Relaxed structures from a DFT study of interstitial H in amorphous InGaZnO4 (cooled at 270 K/ps)

They can include metastable forms and reference structures, such as a clean host or a free molecule. Learned potentials proposed many of the starting structures, and made any amorphous part.

A periodic cell (24 Ga, 1 H, 24 In, 96 O and 24 Zn atoms, charge +1), relaxed in r2SCAN:
169
Lattice="13.0612 0 0 0 13.0612 0 0 0 13.0612" pbc="T T T"
In 3.708 8.611 0.142
Ga 1.281 2.608 0.212
O 2.152 4.306 0.171
O 10.744 0.025 0.406
O 6.629 1.843 0.368
O 3.565 10.637 0.381
O 9.512 5.849 0.507
In 7.628 6.866 0.522
O 12.575 1.955 0.57
O 8.545 8.828 0.647
O 10.838 10.144 0.622
Ga 11.858 11.645 0.69
Ga 6.495 3.564 0.753
O 5.709 8.297 0.998
In 11.481 6.128 1.07
O 7.818 12.167 1.11
In 6.883 10.224 1.236
O 5.166 4.358 1.688
In 5.824 0.177 1.763
O 11.78 7.967 1.843
Ga 11.574 1.074 1.915
O 2.357 12.582 2.015
O 1.759 2.664 2.103
In 3.159 4.393 2.175
O 11.496 4.471 2.243
O 7.819 3.592 2.255
O 3.382 8.392 2.323
In 9.967 9.113 2.302
O 5.44 11.247 2.411
O 12.221 12.357 2.382
Zn 8.686 0.006 2.532
O 4.425 1.576 2.53
O 9.873 1.621 2.575
O 6.999 6.689 2.566
O 1.136 10.13 2.62
In 3.459 10.59 2.564
Ga 2.676 1.202 2.741
H 7.638 2.717 2.664
Zn 9.817 3.678 2.678
Ga 5.171 7.632 2.694
O 1.461 5.439 2.78
Ga 12.912 8.897 2.972
Zn 6.473 4.957 3.104
O 8.146 10.035 3.129
In 0.168 3.81 3.157
O 7.041 0.838 3.41
O 12.36 1.864 3.493
O 4.267 6.186 3.486
In 0.928 11.984 3.544
O 11.452 9.771 3.84
In 2.315 7.062 3.883
Zn 7.653 8.104 3.904
O 9.501 7.844 3.974
O 5.794 8.637 4.128
Zn 4.882 2.556 4.182
O 0.433 7.753 4.246
O 1.805 0.826 4.344
O 9.443 12.503 4.275
O 3.315 3.694 4.368
O 2.933 11.327 4.51
Zn 11.128 11.598 4.464
O 9.698 3.643 4.699
O 6.197 4.025 4.742
In 9.818 1.478 4.753
In 8.089 10.879 5.072
Ga 6.612 0.623 5.21
Ga 0.021 1.486 5.228
O 12.708 12.556 5.152
O 0.094 3.597 5.278
Ga 10.479 8.747 5.254
O 4.851 1.094 5.453
In 4.598 5.308 5.45
Zn 7.955 3.738 5.631
O 2.794 8.489 5.696
O 2.49 5.916 5.768
O 8.012 1.689 5.91
Zn 11.262 3.818 5.949
O 9.967 10.416 5.93
In 3.038 0.255 6.041
Ga 5.622 8.687 5.966
Ga 3.013 10.259 6.02
In 2.053 3.837 6.119
Zn 13.028 8.042 6.054
O 6.827 12.105 6.13
O 11.343 1.708 6.19
O 11.204 7.439 6.221
O 7.438 9.097 6.29
O 5.451 6.937 6.489
O 1.511 1.684 6.703
O 4.726 10.128 6.709
Zn 13.055 11.685 6.838
O 12.605 9.829 6.902
O 1.997 11.562 6.963
Ga 2.485 7.253 7.063
O 4.159 4.129 7.167
O 7.742 4.466 7.385
O 10.714 4.65 7.593
Zn 5.619 11.604 7.645
O 0.788 7.415 7.71
Zn 10.226 11.242 7.727
Zn 7.96 1.276 7.876
Zn 5.993 3.883 7.918
Zn 10.757 6.66 7.861
Ga 8.014 8.74 8.041
O 4.034 12.919 8.015
O 1.388 4.162 8.136
O 6.225 1.986 8.174
O 11.824 12.347 8.176
In 11.002 1.242 8.305
Zn 5.502 6.795 8.422
O 9.012 7.264 8.43
O 9.155 12.907 8.389
O 3.502 6.805 8.523
Ga 1.262 2.161 8.552
Ga 9.136 4.276 8.561
Zn 12.524 4.517 8.748
In 0.335 9.253 8.682
O 8.945 10.151 8.704
O 12.522 2.577 8.757
Ga 4.705 1.375 8.886
O 9.313 2.444 8.911
O 2.451 9.485 8.981
In 3.246 4.676 9.104
O 6.449 8.381 9.078
In 2.415 11.687 9.077
O 3.135 2.475 9.261
O 1.371 0.526 9.511
O 5.443 5.086 9.476
O 11.724 6.098 9.525
O 6.119 11.628 9.524
In 8.171 11.687 9.885
O 0.533 11.014 10.04
Zn 12.687 12.716 10.034
O 8.705 4.988 10.245
In 2.725 7.789 10.241
Zn 8.976 6.982 10.31
O 2.131 5.755 10.621
O 12.747 8.658 10.589
O 11.371 0.899 10.682
O 4.964 1.344 10.708
Zn 9.386 1.703 10.75
Zn 6.74 5.26 10.822
Zn 2.904 1.217 10.861
Ga 6.227 8.5 10.929
Ga 11.888 7.112 11.008
O 3.144 12.027 11.002
O 7.995 0.434 11.234
O 4.494 8.017 11.328
In 5.029 11.328 11.36
O 7.339 7.141 11.474
O 10.249 7.878 11.497
O 9.307 10.997 11.501
O 0.357 3.292 11.588
Ga 0.649 9.909 11.575
Ga 6.296 0.947 11.872
Ga 11.868 2.249 11.901
Ga 1.076 5.018 11.912
O 10.169 2.938 12
O 1.935 8.674 12.032
O 6.484 10.012 11.953
Zn 9.23 4.54 12.184
Ga 9.738 9.449 12.331
O 12.662 6.102 12.373
O 2.238 1.185 12.625
O 7.185 4.77 12.652
Zn 9.069 12.517 12.725
O 0.346 11.286 12.776
O 5.393 12.709 12.814
In 2.278 12.209 13.002

A periodic cell (24 Ga, 1 H, 24 In, 96 O and 24 Zn atoms, charge +1), relaxed in HSE06:
169
Lattice="13.0612 0 0 0 13.0612 0 0 0 13.0612" pbc="T T T"
In 3.725 8.643 0.141
Ga 1.278 2.601 0.211
O 2.142 4.3 0.178
O 10.743 0.015 0.413
O 6.593 1.856 0.369
O 3.512 10.64 0.432
O 9.525 5.865 0.48
In 7.649 6.869 0.521
O 12.571 1.954 0.572
O 10.83 10.147 0.626
O 8.54 8.834 0.652
Ga 11.861 11.641 0.69
Ga 6.486 3.574 0.752
O 5.701 8.331 1.019
In 11.48 6.133 1.065
O 7.814 12.158 1.125
In 6.868 10.232 1.243
O 5.142 4.344 1.682
In 5.81 0.17 1.768
O 11.77 7.963 1.847
Ga 11.577 1.068 1.916
O 2.329 12.594 2.016
O 1.763 2.665 2.101
O 7.813 3.599 2.247
In 3.148 4.386 2.174
O 11.502 4.492 2.25
O 3.375 8.393 2.329
In 9.964 9.116 2.299
O 5.424 11.249 2.405
O 12.221 12.355 2.379
Zn 8.676 0.012 2.545
O 4.417 1.554 2.549
O 6.988 6.686 2.535
O 9.885 1.618 2.595
O 1.115 10.134 2.633
In 3.446 10.588 2.573
Ga 2.666 1.2 2.746
H 7.634 2.728 2.652
Zn 9.828 3.672 2.694
Ga 5.157 7.647 2.696
O 1.471 5.429 2.792
Ga 12.904 8.893 2.973
Zn 6.439 4.961 3.087
O 8.148 10.032 3.135
In 0.168 3.813 3.152
O 7.028 0.83 3.404
O 12.385 1.869 3.476
O 4.271 6.194 3.493
In 0.925 11.985 3.538
O 11.44 9.764 3.834
In 2.316 7.056 3.884
Zn 7.652 8.088 3.869
O 9.499 7.843 3.959
O 5.803 8.623 4.133
Zn 4.867 2.552 4.197
O 0.446 7.761 4.242
O 9.442 12.506 4.286
O 1.808 0.817 4.352
O 3.311 3.699 4.375
O 2.925 11.317 4.504
Zn 11.129 11.595 4.456
O 9.691 3.63 4.705
O 6.186 4.041 4.736
In 9.804 1.473 4.764
In 8.098 10.866 5.071
O 12.714 12.551 5.144
Ga 6.607 0.608 5.197
Ga 0.025 1.486 5.211
Ga 10.467 8.742 5.24
O 0.102 3.592 5.267
O 4.849 1.081 5.461
In 4.593 5.314 5.453
Zn 7.938 3.737 5.627
O 2.776 8.492 5.707
O 2.494 5.919 5.766
O 7.999 1.681 5.902
Zn 11.262 3.815 5.944
O 9.966 10.409 5.923
In 3.036 0.258 6.049
Ga 5.636 8.683 5.966
Ga 3.018 10.257 6.011
In 2.051 3.846 6.112
Zn 13.027 8.057 6.053
O 6.83 12.091 6.101
O 11.343 1.705 6.172
O 11.204 7.457 6.218
O 7.438 9.103 6.308
O 5.436 6.941 6.491
O 1.528 1.692 6.696
O 4.728 10.12 6.697
Zn 0.007 11.687 6.835
O 12.62 9.836 6.931
O 2.017 11.562 6.968
Ga 2.486 7.25 7.064
O 4.162 4.146 7.166
O 7.747 4.45 7.389
O 10.719 4.653 7.592
Zn 5.622 11.6 7.624
O 0.794 7.42 7.702
Zn 10.235 11.245 7.721
Zn 7.968 1.298 7.873
Zn 5.991 3.886 7.935
Zn 10.75 6.665 7.854
O 4.039 12.915 8.017
O 1.403 4.155 8.127
Ga 8.012 8.751 8.058
O 6.229 1.992 8.207
O 11.828 12.369 8.163
In 11.018 1.253 8.29
Zn 5.486 6.805 8.424
O 9.015 7.283 8.438
O 9.165 12.921 8.392
Ga 1.282 2.162 8.539
O 3.489 6.803 8.532
Ga 9.142 4.278 8.559
O 12.542 2.571 8.739
Zn 12.531 4.517 8.746
In 0.361 9.24 8.686
O 8.948 10.165 8.701
Ga 4.707 1.367 8.888
O 9.338 2.449 8.9
O 2.458 9.475 9.016
In 3.248 4.677 9.098
O 6.451 8.376 9.098
In 2.418 11.675 9.082
O 3.152 2.481 9.268
O 1.396 0.525 9.497
O 5.436 5.091 9.482
O 11.728 6.103 9.526
O 6.159 11.634 9.498
In 8.198 11.704 9.873
O 0.539 11.015 10.03
Zn 12.702 12.727 10.012
O 8.701 4.992 10.238
Zn 8.979 6.986 10.315
In 2.736 7.773 10.263
O 2.13 5.742 10.621
O 12.77 8.655 10.586
O 11.388 0.911 10.679
O 4.96 1.264 10.706
Zn 9.409 1.696 10.738
Zn 6.737 5.275 10.829
Zn 2.899 1.202 10.857
Ga 6.204 8.488 10.946
Ga 11.896 7.12 11.004
O 3.144 11.986 11.009
O 8.002 0.444 11.238
In 5.064 11.393 11.301
O 4.493 7.948 11.361
O 7.343 7.151 11.489
O 10.261 7.898 11.486
O 9.268 10.984 11.509
O 0.347 3.298 11.604
Ga 0.669 9.912 11.563
Ga 6.307 0.948 11.883
Ga 11.866 2.252 11.909
Ga 1.077 5.017 11.92
O 10.17 2.937 11.997
O 1.956 8.687 12.028
O 6.405 10.006 11.955
Zn 9.224 4.536 12.175
Ga 9.734 9.448 12.337
O 12.663 6.109 12.375
O 2.22 1.171 12.616
O 7.181 4.775 12.658
Zn 9.06 12.504 12.737
O 0.342 11.282 12.766
O 5.424 12.694 12.818
In 2.267 12.204 13.01

A periodic cell (24 Ga, 24 In, 96 O and 24 Zn atoms), relaxed in r2SCAN:
168
Lattice="13.0612 0 0 0 13.0612 0 0 0 13.0612" pbc="T T T"
In 3.707 8.602 0.141
Ga 1.29 2.618 0.22
O 2.158 4.312 0.17
O 3.557 10.638 0.345
O 10.766 0.024 0.389
O 6.679 1.828 0.424
O 9.574 5.951 0.36
In 7.635 6.806 0.539
O 12.583 1.958 0.576
O 10.834 10.131 0.631
O 8.54 8.807 0.654
Ga 11.854 11.632 0.693
Ga 6.676 3.551 0.892
O 5.686 8.29 0.984
In 11.492 6.098 1.081
O 7.832 12.14 1.115
In 6.89 10.2 1.234
In 5.843 0.161 1.78
O 5.227 4.306 1.76
Ga 11.58 1.067 1.918
O 11.774 7.948 1.855
O 2.356 12.579 2.014
O 1.788 2.661 2.101
O 7.954 3.921 2.169
In 3.216 4.388 2.178
O 11.483 4.443 2.253
O 3.367 8.391 2.312
In 9.958 9.09 2.308
O 5.425 11.21 2.374
O 12.224 12.344 2.383
Zn 8.674 0.01 2.549
O 4.442 1.539 2.565
O 9.888 1.584 2.585
O 6.978 6.755 2.587
O 1.125 10.124 2.615
In 3.454 10.576 2.551
Zn 9.745 3.665 2.657
Ga 5.172 7.628 2.693
Ga 2.69 1.197 2.754
O 1.484 5.416 2.77
Ga 12.904 8.89 2.974
In 0.175 3.801 3.145
Zn 6.641 4.95 3.136
O 8.147 10.038 3.145
O 7.014 0.606 3.486
O 12.396 1.849 3.482
O 4.245 6.201 3.487
In 0.935 11.98 3.544
O 11.448 9.761 3.849
In 2.308 7.053 3.872
Zn 7.636 8.139 3.92
O 9.487 7.842 3.994
O 5.758 8.665 4.131
Zn 4.939 2.57 4.16
O 0.428 7.739 4.242
O 9.466 12.492 4.3
O 1.816 0.817 4.353
O 3.338 3.68 4.377
O 2.932 11.314 4.5
Zn 11.141 11.59 4.467
O 9.724 3.626 4.722
In 9.809 1.477 4.751
O 6.21 4.038 4.769
In 8.091 10.907 5.079
Ga 0.026 1.483 5.226
O 12.72 12.549 5.153
Ga 6.593 0.593 5.269
O 0.107 3.589 5.274
Ga 10.469 8.745 5.266
In 4.606 5.308 5.429
O 4.849 1.126 5.487
Zn 7.972 3.727 5.617
O 2.776 8.493 5.698
O 2.489 5.913 5.764
O 8.008 1.675 5.918
Zn 11.274 3.81 5.95
Ga 5.612 8.693 5.966
Ga 3.007 10.262 6.018
O 9.962 10.407 5.952
In 3.048 0.27 6.056
In 2.068 3.831 6.114
Zn 13.036 8.039 6.051
O 11.354 1.692 6.189
O 11.211 7.448 6.237
O 6.841 12.091 6.212
O 7.431 9.096 6.285
O 5.438 6.943 6.487
O 1.516 1.685 6.71
O 4.713 10.128 6.723
Zn 13.06 11.693 6.844
O 12.637 9.831 6.889
O 2.006 11.576 6.965
Ga 2.489 7.246 7.056
O 4.162 4.14 7.166
O 7.753 4.458 7.376
O 10.726 4.651 7.595
O 0.794 7.413 7.711
Zn 10.203 11.256 7.739
Zn 5.609 11.58 7.689
Zn 7.97 1.28 7.882
Zn 5.998 3.887 7.898
Zn 10.755 6.661 7.872
Ga 8.009 8.745 8.039
O 4.04 12.925 8.037
O 1.396 4.162 8.135
O 6.235 1.991 8.184
O 11.821 12.342 8.18
In 11.011 1.244 8.306
Zn 5.504 6.799 8.421
O 9.009 7.272 8.428
O 9.158 12.912 8.419
O 3.502 6.811 8.523
Ga 1.269 2.165 8.556
Ga 9.141 4.277 8.557
Zn 12.531 4.521 8.749
In 0.343 9.254 8.677
O 8.918 10.165 8.71
O 12.529 2.582 8.757
Ga 4.722 1.378 8.908
O 9.325 2.446 8.91
O 2.455 9.496 8.989
In 3.256 4.677 9.101
O 6.447 8.386 9.079
In 2.42 11.695 9.083
O 3.141 2.474 9.266
O 1.368 0.527 9.508
O 5.447 5.09 9.465
O 11.729 6.098 9.53
O 6.1 11.629 9.563
In 8.153 11.692 9.911
O 0.535 11.015 10.046
Zn 12.689 12.716 10.038
O 8.703 4.988 10.23
In 2.72 7.79 10.239
Zn 8.958 6.976 10.316
O 2.139 5.754 10.619
O 12.78 8.639 10.58
O 11.38 0.904 10.681
O 4.981 1.387 10.73
Zn 9.387 1.699 10.75
Zn 6.725 5.237 10.834
Zn 2.922 1.224 10.87
Ga 6.232 8.5 10.936
Ga 11.877 7.117 11.013
O 3.149 12.059 11.002
O 7.989 0.445 11.247
O 4.49 8.036 11.314
O 10.251 7.941 11.422
In 5.018 11.328 11.41
O 7.33 7.137 11.482
O 9.306 11.007 11.514
O 0.354 3.301 11.592
Ga 0.654 9.9 11.576
Ga 6.299 0.986 11.915
Ga 11.871 2.25 11.909
Ga 1.08 5.024 11.914
O 10.171 2.934 11.998
O 1.933 8.661 12.039
O 6.494 10.015 11.959
Zn 9.214 4.526 12.187
Ga 9.722 9.449 12.338
O 12.673 6.117 12.376
O 2.226 1.189 12.619
O 7.185 4.748 12.632
Zn 9.069 12.53 12.74
O 0.344 11.275 12.778
O 5.375 12.74 12.829
In 2.268 12.218 13.001

A periodic cell (24 Ga, 1 H, 24 In, 96 O and 24 Zn atoms, charge -1), relaxed in r2SCAN:
169
Lattice="13.0612 0 0 0 13.0612 0 0 0 13.0612" pbc="T T T"
In 2.185 12.232 0.01
O 2.15 4.266 0.147
Ga 1.21 2.597 0.205
O 9.589 6.059 0.392
O 10.656 13.053 0.413
H 6.634 2.091 0.494
In 7.591 6.91 0.536
O 12.506 1.907 0.563
O 10.793 10.103 0.606
O 3.481 10.774 0.61
Ga 11.777 11.62 0.677
Ga 6.685 3.631 0.802
O 8.517 8.86 0.785
In 11.51 6.114 1.112
O 5.716 8.381 1.093
O 7.73 12.168 1.188
In 6.905 10.211 1.464
O 5.197 4.268 1.715
In 5.704 0.066 1.882
Ga 11.515 1.055 1.927
O 11.809 7.967 1.872
O 1.699 2.683 2.092
O 7.942 3.93 2.121
In 3.183 4.4 2.144
O 2.215 12.665 2.061
O 11.463 4.447 2.267
In 9.992 9.089 2.334
O 12.134 12.322 2.39
O 4.369 1.543 2.546
O 3.376 8.395 2.489
O 5.375 11.183 2.545
Zn 8.611 0.059 2.589
O 9.837 1.605 2.599
O 6.949 6.752 2.603
Zn 9.718 3.684 2.671
Ga 5.131 7.638 2.748
O 1.109 10.145 2.728
In 3.368 10.504 2.685
Ga 2.608 1.253 2.786
O 1.457 5.421 2.767
Ga 12.911 8.882 3.029
Zn 6.587 4.935 3.087
In 0.143 3.801 3.172
O 8.181 10.046 3.235
O 6.935 0.686 3.472
O 12.323 1.837 3.518
O 4.257 6.143 3.488
In 0.855 12.03 3.559
In 2.31 7.048 3.876
Zn 7.656 8.08 3.94
O 11.446 9.761 3.878
O 9.507 7.827 4.005
Zn 4.915 2.57 4.134
O 5.804 8.632 4.186
O 3.297 3.654 4.34
O 0.406 7.696 4.269
O 9.424 12.525 4.323
O 1.746 0.856 4.385
Zn 11.094 11.6 4.46
O 2.905 11.37 4.592
O 9.721 3.646 4.733
O 6.197 4.028 4.744
In 9.835 1.496 4.782
In 8.085 10.918 5.14
O 12.667 12.549 5.188
Ga 6.559 0.635 5.274
Ga 13.044 1.494 5.275
O 0.095 3.583 5.295
Ga 10.462 8.745 5.29
In 4.608 5.303 5.433
O 4.8 1.127 5.467
Zn 7.955 3.745 5.602
O 2.724 8.492 5.726
O 2.496 5.902 5.764
O 7.991 1.701 5.896
In 3.009 0.21 6.022
Zn 11.26 3.809 5.997
Ga 5.64 8.672 6.014
O 9.97 10.42 5.952
In 2.079 3.807 6.105
Zn 13.019 8.027 6.069
Ga 2.983 10.244 6.075
O 6.812 12.124 6.193
O 11.336 1.713 6.259
O 11.19 7.441 6.256
O 7.447 9.128 6.333
O 5.443 6.923 6.521
O 1.514 1.669 6.731
O 4.708 10.102 6.729
O 12.584 9.807 6.949
Zn 13.036 11.671 6.87
O 1.953 11.528 7.015
O 4.14 4.102 7.136
Ga 2.479 7.226 7.071
O 7.727 4.481 7.363
O 10.725 4.687 7.615
O 0.773 7.366 7.707
Zn 10.281 11.252 7.727
Zn 5.623 11.555 7.66
Zn 7.963 1.326 7.862
Zn 5.982 3.868 7.886
Zn 10.781 6.692 7.923
O 4.015 12.849 7.971
O 6.178 1.957 8.098
O 1.404 4.142 8.132
Ga 8.045 8.778 8.076
O 11.835 12.36 8.212
O 9.172 12.947 8.342
O 9.021 7.286 8.441
In 10.973 1.25 8.468
Ga 9.124 4.347 8.546
O 3.495 6.79 8.53
Zn 5.513 6.786 8.471
Ga 1.257 2.161 8.554
In 0.364 9.201 8.696
O 9.013 10.178 8.723
Ga 4.65 1.345 8.784
O 12.53 2.595 8.782
Zn 12.546 4.529 8.77
O 9.28 2.506 8.893
O 6.444 8.415 9.04
O 2.476 9.44 8.967
In 3.257 4.673 9.094
In 2.437 11.621 9.111
O 3.166 2.471 9.291
O 5.426 5.058 9.435
O 1.408 0.505 9.489
O 6.222 11.527 9.481
O 11.765 6.105 9.552
In 8.255 11.761 9.867
O 0.529 10.974 10.038
Zn 12.736 12.69 10.063
O 8.701 5.057 10.235
Zn 8.908 7.029 10.342
In 2.744 7.751 10.288
O 4.882 0.869 10.551
O 2.092 5.728 10.603
O 12.992 8.528 10.633
O 11.438 0.849 10.681
Zn 2.834 1.141 10.834
Zn 8.852 2.13 10.794
Zn 6.71 4.72 10.797
Ga 6.189 8.595 10.876
Ga 11.916 7.114 11.042
O 7.017 2.837 11.091
O 3.066 11.915 11.091
O 7.973 0.371 11.275
O 4.584 7.753 11.281
In 5.128 11.815 11.273
O 10.328 7.98 11.388
O 0.273 3.294 11.626
O 7.566 7.65 11.583
Ga 0.739 9.914 11.589
O 9.022 10.896 11.607
Ga 6.324 1.304 11.71
Ga 11.763 2.212 11.89
Ga 1.061 4.996 11.916
O 10.11 2.999 11.98
O 2.155 8.842 12.023
O 5.865 10.048 12.026
Zn 9.233 4.659 12.211
O 12.689 6.112 12.415
Ga 9.621 9.369 12.359
O 2.189 1.189 12.603
O 7.139 5.014 12.69
Zn 8.96 12.507 12.749
O 0.289 11.265 12.784
O 5.475 0.118 12.874
In 4.06 8.957 12.963

A periodic cell (24 Ga, 1 H, 24 In, 96 O and 24 Zn atoms, charge -1), relaxed in HSE06:
169
Lattice="13.0612 0 0 0 13.0612 0 0 0 13.0612" pbc="T T T"
In 2.172 12.237 0.006
Ga 1.209 2.599 0.203
O 2.138 4.273 0.155
O 9.593 6.052 0.388
O 10.653 13.037 0.421
H 6.601 2.083 0.531
In 7.611 6.911 0.529
O 12.505 1.904 0.56
O 10.781 10.098 0.616
O 3.423 10.76 0.622
Ga 11.775 11.608 0.682
Ga 6.676 3.638 0.794
O 8.508 8.862 0.813
In 11.507 6.116 1.102
O 5.678 8.46 1.119
O 7.73 12.142 1.214
In 6.908 10.21 1.571
O 5.173 4.259 1.697
In 5.697 0.071 1.872
Ga 11.518 1.05 1.923
O 11.81 7.955 1.881
O 2.183 12.683 2.046
O 1.704 2.692 2.088
O 7.936 3.945 2.108
In 3.175 4.404 2.142
O 11.469 4.465 2.269
In 10 9.074 2.335
O 12.128 12.318 2.392
O 5.341 11.206 2.54
Zn 8.606 0.066 2.603
O 4.36 1.526 2.553
O 9.851 1.601 2.616
O 6.926 6.764 2.561
O 3.357 8.403 2.576
Zn 9.713 3.686 2.678
O 1.088 10.156 2.734
In 3.348 10.497 2.685
Ga 2.598 1.255 2.779
O 1.466 5.414 2.785
Ga 5.111 7.66 2.753
Ga 12.91 8.878 3.034
Zn 6.552 4.941 3.056
In 0.143 3.805 3.165
O 8.201 10.037 3.275
O 6.923 0.688 3.458
O 12.35 1.838 3.497
O 4.264 6.144 3.487
In 0.853 12.037 3.549
In 2.306 7.039 3.893
Zn 7.662 8.044 3.926
O 11.435 9.752 3.872
O 9.513 7.814 3.998
Zn 4.9 2.566 4.142
O 5.828 8.623 4.187
O 3.294 3.66 4.345
O 0.417 7.711 4.279
O 9.424 12.527 4.338
O 1.753 0.848 4.383
Zn 11.099 11.6 4.445
O 2.898 11.366 4.587
O 9.713 3.634 4.736
O 6.189 4.044 4.731
In 9.825 1.493 4.79
In 8.109 10.909 5.168
O 12.677 12.543 5.179
Ga 6.557 0.62 5.255
Ga 13.046 1.494 5.256
O 0.101 3.581 5.281
Ga 10.46 8.739 5.279
In 4.603 5.304 5.425
O 4.801 1.111 5.467
Zn 7.94 3.742 5.595
O 2.499 5.904 5.766
O 2.71 8.497 5.753
O 7.98 1.692 5.886
In 3.007 0.21 6.018
Zn 11.258 3.803 5.992
Ga 5.654 8.673 6.011
O 9.984 10.411 5.956
In 2.076 3.814 6.096
Zn 13.024 8.045 6.084
Ga 2.992 10.245 6.067
O 11.337 1.709 6.239
O 6.818 12.116 6.17
O 11.196 7.457 6.258
O 7.455 9.126 6.344
O 5.435 6.925 6.506
O 1.527 1.675 6.714
O 4.716 10.1 6.715
Zn 13.049 11.672 6.867
O 12.602 9.814 6.987
O 1.973 11.528 7.019
O 4.141 4.115 7.125
Ga 2.482 7.222 7.078
O 7.73 4.466 7.364
O 10.723 4.684 7.616
Zn 5.623 11.563 7.644
O 0.784 7.373 7.716
Zn 10.291 11.249 7.737
Zn 7.971 1.329 7.854
Zn 5.978 3.856 7.883
Zn 10.777 6.689 7.916
O 4.013 12.854 7.972
O 6.181 1.952 8.119
O 1.415 4.136 8.119
Ga 8.049 8.778 8.084
O 11.841 12.376 8.203
O 9.182 12.952 8.355
In 10.981 1.253 8.468
Ga 1.267 2.158 8.533
Ga 9.123 4.34 8.545
O 3.493 6.78 8.534
Zn 5.509 6.767 8.452
O 9.031 7.298 8.453
In 0.397 9.196 8.71
O 9.002 10.188 8.721
Ga 4.651 1.34 8.788
O 12.54 2.59 8.757
Zn 12.549 4.527 8.769
O 9.291 2.503 8.893
O 6.448 8.39 9.035
O 2.49 9.437 9.003
In 3.256 4.667 9.083
In 2.438 11.62 9.114
O 3.171 2.473 9.281
O 5.419 5.043 9.434
O 1.421 0.508 9.471
O 6.241 11.585 9.461
O 11.771 6.109 9.555
In 8.264 11.765 9.868
O 0.547 10.98 10.038
Zn 12.749 12.7 10.043
O 8.694 5.057 10.228
In 2.767 7.73 10.297
Zn 8.913 7.03 10.352
O 4.89 0.892 10.56
O 2.097 5.716 10.601
O 12.969 8.553 10.635
O 11.456 0.866 10.673
Zn 2.834 1.142 10.828
Zn 8.872 2.117 10.799
Zn 6.703 4.703 10.799
Ga 6.175 8.562 10.861
Ga 11.917 7.124 11.04
O 7.046 2.837 11.149
O 3.074 11.937 11.086
In 5.131 11.84 11.233
O 7.986 0.365 11.279
O 4.588 7.705 11.299
O 10.327 7.976 11.41
O 0.268 3.307 11.639
O 7.574 7.676 11.597
Ga 0.75 9.915 11.583
O 9.009 10.88 11.603
Ga 6.343 1.294 11.712
Ga 11.768 2.217 11.891
Ga 1.063 5.003 11.921
O 5.786 10.04 11.926
O 10.121 3.004 11.98
O 2.168 8.842 12
Zn 9.221 4.652 12.205
O 12.69 6.122 12.415
Ga 9.604 9.363 12.372
O 2.173 1.187 12.593
O 7.125 5.031 12.694
O 0.286 11.257 12.783
Zn 8.949 12.476 12.763
O 5.506 0.096 12.863
In 4.082 9.005 12.912
